Relaxed structures: amorphous SiO2/HfO2 with an oxide layer of 75% Mo and 25% Ra

Each slab has the added oxide between SiO2 below and HfO2 above. Learned potentials melted, quenched and relaxed it. DFT then relaxed only its middle, for up to 12 steps.

A slab (Hf24Mo6O116Ra2Si24), relaxed in r2SCAN:
172
Lattice="10.5 0 0 0 10.5 0 0 0 30" pbc="T T F"
O 6.755 5.609 5.018
O 3.919 6.022 5.008
O 9.316 6.219 5.025
O 10.026 8.776 5.024
O 8.464 3.611 5.192
O 1.366 6.71 5.191
O 8.96 0.891 5.407
Si 8.218 5.173 5.591
Si 10.4 7.28 5.592
O 2.693 2.35 5.705
Si 5.292 5.45 5.691
O 5.055 3.831 5.759
O 0.951 0.298 5.872
Si 9.948 10.167 5.875
Si 2.692 6.386 6.042
Si 8.991 2.382 6.111
O 4.995 1.237 6.399
Si 4.161 2.634 6.377
O 0.071 2.704 6.384
Si 1.38 1.749 6.47
O 3.12 7.67 6.936
O 5.299 9.043 7.01
O 2.547 5.173 7.135
O 5.401 6.365 7.058
O 8.339 5.241 7.21
O 10.437 7.407 7.223
O 9.418 9.768 7.373
Si 5.199 0.071 7.525
O 8.08 2.36 7.465
Si 4.609 7.704 7.593
O 3.86 3.095 7.899
O 1.715 1.569 8.034
O 6.625 0.3 8.233
Si 9.597 8.398 8.223
O 3.906 0.121 8.504
Si 3.162 4.442 8.463
O 8.208 7.57 8.492
Si 7.357 1.638 8.722
Si 8.342 5.941 8.651
Si 2.717 0.965 9.166
O 4.877 7.554 9.177
O 1.783 4.456 9.383
O 4.326 5.075 9.367
O 9.693 5.439 9.434
O 6.937 5.599 9.388
O 6.169 2.492 9.469
O 10.301 8.806 9.628
O 8.465 1.164 9.805
Si 5.465 6.143 9.822
O 1.887 10.395 10.051
O 3.465 2.022 10.157
Si 0.584 5.122 10.284
Si 5.057 1.981 10.564
O 7.024 8.842 10.708
Si 0.623 9.667 10.687
O 5.335 0.356 10.771
O 1.028 6.536 10.964
Si 8.817 1.162 11.368
O 5.486 6.328 11.394
O 10.306 0.408 11.457
O 0.319 4.111 11.513
O 8.806 2.636 11.932
Mo 6.329 9.79 11.911
O 5.262 2.737 11.954
O 1.031 8.884 12.067
O 7.869 0.25 12.322
Si 1.012 7.202 12.467
Si 9.975 3.462 12.746
Si 5.911 6.763 12.895
O 5.651 8.449 12.909
O 7.499 6.524 13.089
O 2.365 6.867 13.231
O 10.097 6.993 13.219
O 3.449 3.847 13.338
O 5.42 0.56 13.36
O 2.787 1.236 13.406
Hf 0.911 0.401 13.478
O 0.301 2.305 13.508
Mo 4.417 2.025 13.566
O 9.216 4.562 13.628
Si 8.862 6.133 13.927
O 4.896 6.153 13.917
Mo 3.047 5.296 14.296
O 9.819 10.365 14.499
O 1.412 4.966 14.665
O 1.898 9.697 14.762
O 4.909 2.558 15.095
O 7.28 8.949 15.367
O 8.63 6.423 15.474
O 3.717 5.113 15.925
Mo 8.621 9.981 15.866
O 4.167 0.117 16.222
Mo 2.924 9.463 16.242
O 3.565 7.819 16.328
O 8.145 0.982 16.57
Hf 7.5 7.302 16.964
O 9.349 8.929 17.039
O 6.008 6.092 17.215
O 1.854 9.886 17.597
Hf 3.906 6.136 17.745
Ra 5.84 2.332 17.851
Ra 1.143 2.482 17.89
O 6.687 9.024 17.947
O 2.186 5.103 17.988
O 7.995 6.846 18.821
O 4.675 4.655 18.948
O 4.754 0.042 19.139
O 3.436 2.317 19.144
O 2.504 7.475 19.107
O 10.301 0.299 19.181
O 10.332 4.256 19.197
O 5.09 7.394 19.244
O 10.43 7.485 19.256
O 7.425 3.901 19.421
Hf 0.988 9.191 19.427
Hf 1.095 5.827 19.482
Hf 6.43 5.646 19.574
Mo 6.192 9.574 19.57
O 7.211 0.635 19.67
O 2.463 9.624 20.637
Hf 9.008 0.367 20.693
Hf 3.671 3.812 20.702
Hf 8.995 4.093 20.674
Hf 8.959 7.381 20.734
O 7.685 8.988 20.669
Hf 3.517 0.916 20.764
O 2.551 5.591 20.837
Hf 3.788 7.423 20.768
O 9.607 2.214 21.103
O 7.752 5.813 21.13
O 5.032 2.304 21.24
O 5.062 5.761 21.223
O 10.298 5.777 21.222
O 5.113 9.113 21.174
O 10.227 9.189 21.189
O 2.288 2.366 21.279
O 3.868 0.494 22.867
O 9.118 0.499 22.865
O 3.872 3.995 22.868
O 9.121 4 22.866
O 3.874 7.5 22.87
O 9.125 7.492 22.868
O 1.143 0.494 23.061
O 6.393 0.495 23.064
O 1.147 3.995 23.063
O 6.396 3.996 23.062
O 1.152 7.494 23.061
O 6.399 7.493 23.063
Hf 0.029 2.245 23.348
Hf 0.032 9.242 23.348
Hf 5.278 2.245 23.351
Hf 0.031 5.745 23.352
Hf 5.282 5.744 23.352
Hf 5.28 9.243 23.352
Hf 2.614 0.493 24.45
Hf 7.863 0.495 24.449
Hf 2.614 3.992 24.451
Hf 7.866 3.995 24.451
Hf 2.617 7.493 24.453
Hf 7.868 7.493 24.452
O 3.905 2.244 24.82
O 9.156 2.247 24.817
O 3.909 5.742 24.821
O 9.16 5.744 24.823
O 3.909 9.245 24.825
O 9.158 9.246 24.816
O 1.465 2.242 24.878
O 6.715 2.246 24.879
O 1.468 5.744 24.881
O 6.719 5.744 24.881
O 1.467 9.242 24.877
O 6.718 9.243 24.878

A slab (Hf24Mo6O116Ra2Si24), relaxed in r2SCAN:
172
Lattice="10.5 0 0 0 10.5 0 0 0 31" pbc="T T F"
O 10.116 6.56 5.445
O 10.09 9.16 5.376
O 9.346 1.275 5.46
O 9.196 4.045 5.591
O 2.081 8.043 5.685
Si 0.441 7.893 5.957
O 7.469 5.895 6.126
Si 9.087 5.543 6.237
O 7.614 9.796 6.248
Si 9.2 10.285 6.151
O 4.703 9.292 6.275
O 5.853 1.203 6.442
Si 9.341 2.633 6.38
O 4.55 5.86 6.432
Si 3.198 8.731 6.757
Si 6.062 10.117 6.787
O 5.995 3.833 6.903
Si 6.083 5.442 6.899
O 0.166 2.857 7.283
Si 6.465 2.39 7.385
O 8.076 2.392 7.36
O 2.293 9.936 7.351
Si 3.392 6.002 7.633
O 0.282 7.858 7.598
O 10.027 10.475 7.557
O 1.754 5.787 7.7
O 9.614 5.577 7.813
O 3.493 7.612 7.91
O 6.267 6.156 8.342
Si 1.002 10.329 8.251
Si 0.398 6.431 8.409
O 6.15 9.936 8.403
O 3.85 4.76 8.603
O 1.461 1.271 8.832
Si 0.568 2.601 8.825
O 6.029 2.026 8.903
O 1.472 3.78 9.448
Si 6.238 0.557 9.615
O 0.848 9.455 9.583
O 9.713 2.405 9.691
Si 6.819 5.744 9.742
Si 2.971 4.228 9.876
O 0.26 6.608 10.018
O 7.753 0.564 10.245
O 6.978 4.268 10.233
O 5.049 0.276 10.651
O 3.738 3.057 10.656
O 7.221 6.905 10.684
Si 9.002 1.465 10.818
O 2.957 5.562 10.764
Si 0.938 9.951 11.13
O 10.201 0.517 11.404
O 2.445 10.45 11.428
Si 0.254 7.05 11.653
O 8.288 2.558 11.828
Si 3.996 0.108 11.915
Si 7.196 3.739 11.86
O 0.722 8.564 11.91
O 9.235 7.041 12.242
Si 4.151 3.017 12.253
O 5.741 3.339 12.347
Si 7.673 6.696 12.316
Si 2.841 5.692 12.399
O 1.253 6.09 12.501
O 7.623 5.101 12.597
O 3.998 1.503 12.733
O 3.974 6.778 12.73
O 4.548 9.332 12.714
O 3.265 4.2 12.953
O 6.523 7.558 12.997
Si 4.953 7.916 13.4
O 1.758 1.308 14.642
O 4.755 7.892 14.975
O 2.312 8.887 14.97
O 2.298 6.268 15.105
O 10.145 10.104 15.177
O 8.249 3.723 15.501
Mo 1.333 10.377 15.471
O 4.809 0.837 15.579
O 7.513 7.162 15.658
Mo 3.154 7.441 16.009
O 7.072 1.728 16.808
O 4.282 6 16.76
O 6.733 9.59 16.84
Mo 5.275 0.059 17.027
Mo 7.719 3.32 17.07
O 3.907 9.291 17.257
O 1.432 10.48 17.277
Mo 7.505 7.039 17.356
Ra 0.302 5.218 17.536
O 2.12 7.535 17.481
O 2.733 3.967 17.634
O 7.87 5.284 17.569
O 5.762 3.759 17.809
Ra 9.078 10.493 17.791
O 9.213 2.882 17.995
O 9.036 7.776 18.002
Mo 4.236 4.718 18.059
O 5.949 7.448 18.129
O 5.222 1.108 18.491
Hf 2.392 9.271 18.833
O 4.232 5.836 19.454
O 2.953 0.465 19.688
O 0.217 6.361 19.778
O 0.521 9.103 19.753
O 0.376 1.253 19.941
O 7.637 1.259 19.879
O 3.957 3.355 19.891
O 0.564 3.736 20.005
O 7.502 3.742 19.97
O 7.564 6.523 19.988
O 3.987 8.656 19.968
O 7.479 9.035 20.011
Hf 5.884 2.422 20.095
Hf 9.294 7.642 20.3
Hf 5.832 7.714 20.257
Hf 2.108 2.316 20.377
Hf 9.264 2.507 20.373
O 5.548 0.932 21.367
Hf 3.919 4.992 21.496
Hf 7.488 5.117 21.496
Hf 0.581 5.232 21.454
O 2.351 6.14 21.534
Hf 3.827 10.124 21.51
Hf 0.489 10.308 21.509
Hf 7.454 10.399 21.477
O 5.633 6.221 21.611
O 9.21 1.011 21.791
O 9.255 6.273 21.826
O 2.187 1.08 21.921
O 2.273 3.661 21.944
O 5.756 3.652 21.868
O 9.202 3.746 21.94
O 5.706 8.974 21.929
O 9.298 8.984 21.891
O 2.164 9.052 21.979
O 0.459 4.856 23.603
O 3.974 4.853 23.605
O 7.463 4.858 23.606
O 0.464 10.108 23.606
O 3.975 10.103 23.611
O 7.475 10.107 23.608
O 0.464 2.332 23.797
O 3.967 2.327 23.795
O 7.465 2.331 23.799
O 0.469 7.582 23.793
O 3.972 7.58 23.798
O 7.47 7.581 23.803
Hf 2.216 3.446 24.084
Hf 5.716 3.45 24.089
Hf 9.213 3.45 24.087
Hf 2.22 8.698 24.09
Hf 5.723 8.698 24.092
Hf 9.22 8.702 24.09
Hf 0.465 0.865 25.188
Hf 3.968 0.865 25.19
Hf 7.467 0.865 25.189
Hf 0.466 6.116 25.183
Hf 3.969 6.112 25.187
Hf 7.469 6.113 25.191
O 2.216 4.823 25.549
O 2.216 2.014 25.615
O 5.713 2.016 25.618
O 9.215 2.017 25.616
O 5.718 4.823 25.563
O 9.214 4.824 25.559
O 2.217 7.263 25.615
O 5.717 7.264 25.62
O 9.223 7.266 25.616
O 2.217 10.074 25.557
O 5.724 10.075 25.561
O 9.22 10.074 25.564

A slab (Hf24Mo6O116Ra2Si24), relaxed in r2SCAN:
172
Lattice="10.5 0 0 0 10.5 0 0 0 31" pbc="T T F"
O 8.869 8.301 5.445
O 10.175 5.834 5.566
O 0.759 0.532 5.703
O 0.396 3.266 5.748
O 6.502 7.397 5.692
O 6.655 10.052 5.695
O 6.299 2.237 5.832
O 8.28 4 5.847
O 0.887 8.255 6.007
Si 10.03 7.358 6.133
Si 7.415 8.677 6.09
Si 9.808 4.388 6.241
O 5.803 4.938 6.245
Si 6.811 3.659 6.438
Si 0.844 1.93 6.553
Si 6.358 0.833 6.676
Si 0.954 9.727 6.688
Si 6.037 6.415 6.888
O 2.39 1.992 7.116
O 4.859 0.7 7.393
O 2.43 9.941 7.356
O 4.779 7.23 7.53
O 7.738 0.859 7.575
O 9.678 7.114 7.696
O 7.6 8.695 7.732
O 10.159 9.803 7.71
Si 3.263 0.778 7.827
O 10.222 1.77 7.753
O 9.866 4.404 7.856
O 6.827 3.411 8.035
O 7.197 6.24 8.046
Si 9.21 0.554 8.222
Si 8.287 7.394 8.465
O 2.878 5.903 8.597
O 4.265 3.652 8.854
Si 3.914 7.117 8.873
O 1.56 3.837 9.206
Si 5.819 3.376 9.268
Si 10.451 4.026 9.294
O 3.126 0.949 9.443
Si 2.991 4.507 9.399
O 3.034 8.343 9.455
O 8.929 0.302 9.798
O 5.948 1.924 9.957
O 8.613 7.603 10.021
O 10.051 2.699 10.14
O 4.896 6.708 10.108
O 6.345 4.459 10.331
O 9.864 5.19 10.268
O 0.726 8.04 10.727
Si 2.302 8.364 10.928
O 3.286 4.816 10.978
Si 2.895 0.852 11.05
Si 9.689 7.88 11.233
Si 8.671 0.219 11.402
Si 4.173 6.112 11.45
Si 5.871 1.57 11.534
O 2.432 9.868 11.48
O 1.717 1.886 11.555
Si 0.16 2.411 11.633
O 7.098 0.521 11.8
O 4.338 1.08 11.807
Si 6.448 4.445 11.942
Si 9.511 5.087 11.865
O 3.116 7.287 11.889
O 9.103 9.237 11.909
O 9.647 1.268 12.183
O 7.98 4.762 12.308
O 9.706 6.644 12.309
O 6.085 2.928 12.425
O 10.471 3.861 12.405
O 5.343 5.561 12.452
O 1.128 8.515 13.767
O 0.522 2.106 14.819
Mo 0.65 8.307 15.356
O 9.388 8.722 15.441
O 0.876 6.427 15.634
O 5.671 5.875 15.834
O 5.919 2.939 16.074
O 8.645 3.299 16.081
O 1.493 9.617 16.209
Mo 10.327 2.487 16.307
O 3.754 7.859 16.287
O 6.581 8.319 16.311
O 8.759 0.958 16.477
O 3.594 4.171 16.722
Hf 8.102 9.636 16.72
Ra 3.268 1.431 16.818
O 0.682 4.017 16.833
Mo 5.261 4.484 16.824
Mo 5.178 7.553 17.146
Hf 7.411 2.297 17.346
O 6.412 0.379 17.413
O 0.615 1.271 17.422
Mo 0.593 5.977 17.46
O 0.584 7.782 17.648
O 9.317 5.59 17.783
O 2.081 5.606 18.307
O 5.106 6.002 18.267
O 6.254 3.786 18.367
O 9.015 9.383 18.391
Hf 1.015 9.77 18.426
O 8.902 3.256 18.588
O 5.086 8.678 18.553
O 2.843 10.079 18.666
Hf 5.714 0.06 19.297
O 4.524 1.58 19.402
O 7.438 1.209 19.581
Mo 9.024 4.729 19.575
O 7.622 6.17 19.628
O 1.935 2.608 19.707
O 0.119 5.953 19.66
O 0.108 0.498 19.858
O 3.824 4.394 20.078
Hf 5.747 4.903 20.144
O 1.08 8.563 20.127
Hf 1.859 4.621 20.264
Hf 8.821 10.19 20.255
O 6.869 9.167 20.431
O 10.25 3.812 20.67
O 7.64 3.987 20.665
Ra 3.538 8.614 21.049
Hf 0.662 1.953 21.198
Hf 3.702 2.371 21.16
Hf 0.234 7.258 21.289
Hf 7.472 7.402 21.282
Hf 7.088 2.174 21.406
O 9.17 8.646 21.448
O 5.489 3.399 21.547
O 5.724 6.361 21.571
O 5.577 0.798 21.652
O 8.993 1.143 21.744
O 1.951 6.212 21.666
O 2.266 0.798 21.754
O 9.053 6.101 21.755
O 2.092 3.458 21.934
O 0.341 2.087 23.401
O 3.845 2.083 23.4
O 7.349 2.087 23.404
O 0.345 7.338 23.413
O 3.847 7.333 23.41
O 7.352 7.335 23.409
O 0.348 4.811 23.609
O 3.844 4.807 23.599
O 7.35 4.809 23.604
O 0.349 10.058 23.601
O 3.85 10.056 23.595
O 7.353 10.058 23.598
Hf 2.099 0.673 23.88
Hf 5.601 0.674 23.884
Hf 9.1 0.677 23.887
Hf 2.098 5.925 23.896
Hf 5.597 5.924 23.89
Hf 9.099 5.927 23.897
Hf 0.346 3.335 24.991
Hf 3.845 3.335 24.986
Hf 7.347 3.338 24.991
Hf 0.35 8.591 24.996
Hf 3.851 8.589 24.99
Hf 7.352 8.59 24.991
O 2.095 2.042 25.352
O 5.596 2.042 25.357
O 9.097 2.045 25.361
O 2.099 4.484 25.423
O 5.594 4.484 25.413
O 9.097 4.486 25.423
O 2.099 7.296 25.367
O 5.602 7.294 25.361
O 9.099 7.297 25.371
O 2.102 9.739 25.414
O 5.601 9.736 25.412
O 9.101 9.741 25.419

A slab (Hf24Mo6O116Ra2Si24), relaxed in r2SCAN:
172
Lattice="10.5 0 0 0 10.5 0 0 0 31" pbc="T T F"
O 4.819 0.511 5.466
O 2.461 5.691 5.629
O 5.513 8.206 5.617
O 1.726 8.403 5.732
O 7.354 10.024 5.733
O 10.147 10.12 5.706
O 2.208 0.648 5.794
O 3.628 3.132 5.82
O 5.112 5.533 5.806
O 7.657 6.452 5.771
O 10.402 6.494 5.999
Si 3.611 1.467 6.142
Si 5.764 9.775 6.061
Si 3.704 4.766 6.232
Si 6.106 6.777 6.209
Si 1.202 9.896 6.212
Si 1.471 6.856 6.267
Si 8.765 9.824 6.55
Si 8.962 6.721 6.741
O 8.879 8.307 7.146
O 8.666 0.412 7.74
O 3.866 1.414 7.743
O 5.441 9.821 7.668
O 6.324 6.992 7.815
O 1.096 9.805 7.816
O 8.414 3.063 7.888
O 3.632 4.993 7.853
O 1.766 6.825 7.876
O 8.94 5.704 8.021
Si 7.987 1.631 8.537
Si 5.03 0.634 8.559
O 6.371 1.542 8.61
Si 3.048 6.274 8.697
Si 8.961 4.293 8.818
O 4.09 7.516 8.896
O 0.554 1.471 8.952
O 0.04 3.918 9.178
Si 5.663 7.327 9.225
Si 0.743 10.4 9.252
O 9.981 9.553 9.833
Si 0.847 2.736 9.911
O 2.422 3.007 10.042
O 7.855 4.345 10.036
O 4.619 0.256 10.062
O 8.453 1.567 10.096
O 5.051 3.705 10.112
O 2.901 5.558 10.149
O 6.363 8.467 10.114
O 5.869 6.054 10.152
O 1.811 10.404 10.483
Si 3.506 4.092 10.581
Si 6.337 4.604 10.599
O 0.12 2.468 11.345
Si 9.76 9.285 11.425
Si 9.206 1.682 11.51
Si 4.679 0.056 11.678
O 8.444 8.423 11.699
Si 6.822 8.51 11.687
O 0.674 8.664 11.989
Si 1.912 9.753 11.982
O 9.483 0.226 12.124
O 3.506 9.464 12.093
O 3.592 4.046 12.179
O 6.407 4.649 12.216
O 6.098 9.893 12.159
O 4.422 1.484 12.378
O 8.273 2.503 12.556
O 6.416 7.277 12.655
Si 3.894 2.816 13.202
O 1.537 0.144 13.29
Si 6.627 5.826 13.345
O 8.264 5.438 13.701
O 2.382 2.522 13.76
Mo 8.489 3.622 14.018
O 4.852 3.213 14.388
O 10.023 3.326 14.64
O 5.868 5.614 14.703
Mo 1.965 1.051 14.869
O 3.472 0.381 15.227
O 7.366 3.224 15.27
O 1.062 5.351 15.643
O 0.844 0.227 16
O 7.477 10.153 16.024
Mo 5.516 4.085 16.103
O 1.939 2.621 16.206
O 3.807 4.96 16.454
Mo 2.086 4.368 16.605
O 5.125 2.637 16.922
O 6.593 4.859 17.217
O 9.563 8.963 17.509
Ra 9.412 6.351 17.688
Mo 7.91 10.07 17.66
Ra 4.343 10.403 17.825
O 9.482 0.8 17.994
Mo 0.498 10.261 18.022
O 1.478 4.706 18.224
O 1.544 8.738 18.194
O 6.89 0.932 18.341
O 1.761 1.036 18.327
O 6.974 8.612 18.273
O 0.341 10.111 19.947
O 0.369 6.555 20.006
O 5.67 3.104 20.111
O 5.682 6.534 20.133
O 8.179 6.497 20.084
O 0.425 3.078 20.163
O 2.913 3.068 20.164
O 8.144 3.12 20.197
O 2.878 6.581 20.15
O 5.63 10.043 20.155
O 8.175 10.035 20.165
O 2.901 10.059 20.216
Hf 6.863 1.376 20.429
Hf 1.594 4.808 20.446
Hf 1.657 8.256 20.369
Hf 6.815 8.295 20.437
Hf 1.646 1.423 20.468
Hf 6.803 4.801 20.553
Hf 9.509 6.581 21.64
Hf 4.272 3.066 21.661
Hf 9.517 3.065 21.66
Hf 4.251 6.568 21.656
Hf 4.269 10.058 21.703
Hf 9.478 10.073 21.679
O 0.149 8.355 21.772
O 0.144 1.266 21.867
O 5.391 1.327 21.88
O 0.129 4.856 21.888
O 5.379 8.299 21.919
O 5.387 4.813 21.975
O 2.865 1.343 22.12
O 8.117 1.306 22.102
O 2.85 4.82 22.093
O 8.099 4.851 22.134
O 2.844 8.293 22.097
O 8.106 8.283 22.092
O 4 3.064 23.784
O 9.253 3.064 23.801
O 3.996 6.562 23.783
O 9.248 6.568 23.801
O 4.002 10.077 23.785
O 9.257 10.074 23.802
O 1.471 3.064 23.988
O 6.727 3.066 23.994
O 1.468 6.563 23.984
O 6.722 6.568 23.987
O 1.474 10.066 23.989
O 6.728 10.069 23.993
Hf 2.588 1.316 24.27
Hf 7.842 1.317 24.287
Hf 2.584 4.814 24.267
Hf 7.838 4.817 24.283
Hf 2.583 8.315 24.266
Hf 7.837 8.317 24.284
Hf 0.005 3.062 25.384
Hf 5.247 3.065 25.374
Hf 0.002 6.562 25.383
Hf 5.246 6.565 25.372
Hf 0.007 10.064 25.384
Hf 5.25 10.069 25.372
O 3.957 1.321 25.745
O 3.953 4.817 25.741
O 3.954 8.318 25.735
O 1.154 1.313 25.805
O 6.397 1.316 25.806
O 9.211 1.316 25.763
O 1.15 4.813 25.802
O 6.393 4.819 25.801
O 9.207 4.815 25.757
O 1.15 8.31 25.799
O 6.393 8.316 25.803
O 9.208 8.317 25.758

A slab (Hf24Mo6O116Ra2Si24), relaxed in r2SCAN:
172
Lattice="10.5 0 0 0 10.5 0 0 0 30" pbc="T T F"
O 3.032 5.545 5.039
O 3.666 2.724 5.116
O 1.016 7.548 5.073
O 8.821 7.913 5.34
O 10.329 9.98 5.264
O 4.324 0.111 5.5
O 6.169 8.656 5.464
O 1.853 0.997 5.647
O 6.963 6.157 5.704
Si 2.386 6.914 5.721
O 3.54 8.05 5.701
Si 10.304 8.427 5.742
O 9.912 2.078 5.76
Si 3.625 4.202 5.805
Si 3.38 1.358 5.967
Si 7.364 7.682 6.007
Si 4.714 9.126 6.045
Si 0.332 0.782 6.082
O 7.902 3.769 6.192
O 5.187 4.408 6.173
O 10.488 4.592 6.484
Si 6.7 4.818 6.55
Si 9.413 3.357 6.628
O 2.556 3.998 7.029
O 1.871 6.428 7.205
Si 1.29 4.928 7.44
O 10.494 8.426 7.372
O 3.558 1.579 7.574
O 7.48 7.823 7.607
O 4.841 9.188 7.646
O 0.295 0.471 7.686
O 9.469 2.91 8.188
O 6.757 5.049 8.161
Si 10.331 9.633 8.462
O 4.723 3.605 8.788
O 8.797 9.69 8.937
Si 4.055 2.174 8.96
O 0.783 4.602 8.96
Si 7.653 8.549 9.046
Si 4.974 9.838 9.149
O 4.988 0.944 9.438
Si 5.897 4.511 9.413
Si 10.202 3.492 9.512
O 6.411 9.366 9.616
O 0.634 8.927 9.704
O 2.883 2.609 9.937
O 7.826 7.435 10.211
O 3.899 9.227 10.192
O 5.608 5.886 10.256
O 0.386 2.331 10.395
O 6.683 3.528 10.416
O 9.14 4.032 10.563
O 1.947 0.378 10.771
Si 1.834 1.964 10.943
Si 6.771 6.625 11.149
Si 0.641 8.427 11.239
Si 3.043 9.872 11.407
Si 7.827 3.97 11.485
O 0.281 6.891 11.602
O 7.691 5.527 11.89
O 2.089 8.675 11.954
O 9.997 9.368 11.979
O 2.283 2.363 12.442
O 6.084 7.319 12.447
O 3.879 0.254 12.487
O 4.879 2.736 12.826
O 10.435 4.209 12.85
O 7.493 3.168 12.855
Mo 0.539 5.764 13.145
Si 3.63 1.758 13.155
O 2.195 5.564 13.579
Si 6.102 3.355 13.731
Mo 9.922 10.126 13.657
O 8.667 0.762 13.82
O 5.855 4.979 13.929
Si 6.273 6.552 13.902
O 0.975 0.452 14.092
O 7.719 6.871 14.518
O 10.32 6.323 14.679
O 3.01 9.145 14.728
O 3.408 1.674 14.752
O 9.519 8.928 14.834
O 5.173 7.349 14.854
O 6.07 2.565 15.126
Mo 4.326 8.734 15.708
Mo 1.619 0.989 15.92
O 5.41 10.149 15.962
Mo 8.793 6.888 16.151
O 1.104 2.607 16.259
Hf 4.79 1.771 16.529
Ra 2.069 5.289 16.474
O 0.367 0.043 16.634
O 8.622 5.29 16.631
Ra 8.138 0.125 16.659
O 3.042 0.483 16.857
O 10.272 7.475 17.075
O 7.52 7.825 17.055
O 3.621 7.926 17.118
O 3.767 3.236 17.259
O 6.787 2.32 17.615
O 4.803 1.201 18.631
O 1.877 6.675 18.869
O 1.739 1.513 19.038
O 8.95 1.5 18.952
O 8.721 3.928 19.038
O 1.683 4.009 18.997
O 5.357 6.631 18.954
O 5.364 9.138 19.008
O 8.836 9.257 18.954
O 8.796 6.732 19.105
O 1.823 9.165 19.085
Hf 3.456 2.677 19.249
Mo 7.219 2.829 19.248
O 5.555 3.743 19.248
Hf 0.099 7.893 19.18
Hf 3.59 7.918 19.274
Hf 7.06 7.873 19.29
Hf 0.101 2.636 19.465
Hf 5.207 0.094 20.386
O 6.969 1.367 20.382
Hf 8.867 0.032 20.498
Hf 1.826 0.074 20.522
Hf 1.84 5.383 20.502
Hf 5.338 5.357 20.538
Hf 8.822 5.408 20.582
O 0.133 6.513 20.726
O 3.553 1.255 20.805
O 3.581 6.509 20.761
O 7.042 6.522 20.85
O 0.071 1.242 20.888
O 3.557 3.992 20.892
O 0.015 9.218 20.925
O 3.606 9.228 20.929
O 7.109 9.307 20.921
O 0.025 3.981 20.985
O 7.187 3.98 20.995
O 1.819 5.133 22.643
O 5.328 5.132 22.639
O 8.825 5.131 22.643
O 1.823 10.385 22.643
O 5.33 10.387 22.638
O 8.833 10.381 22.647
O 1.823 2.608 22.832
O 5.326 2.611 22.832
O 8.824 2.604 22.832
O 1.827 7.86 22.834
O 5.331 7.862 22.823
O 8.833 7.857 22.834
Hf 0.072 3.727 23.125
Hf 3.574 3.728 23.125
Hf 7.077 3.728 23.126
Hf 0.08 8.98 23.132
Hf 3.58 8.979 23.121
Hf 7.084 8.98 23.121
Hf 1.825 1.143 24.224
Hf 5.327 1.145 24.221
Hf 8.826 1.143 24.227
Hf 1.824 6.394 24.224
Hf 5.327 6.397 24.216
Hf 8.826 6.392 24.225
O 0.074 5.103 24.595
O 3.575 5.108 24.589
O 7.077 5.106 24.595
O 3.58 7.547 24.646
O 7.075 7.547 24.647
O 0.081 10.355 24.604
O 3.582 10.355 24.589
O 7.078 10.356 24.59
O 0.074 2.295 24.652
O 3.575 2.296 24.652
O 7.075 2.297 24.656
O 0.077 7.545 24.66
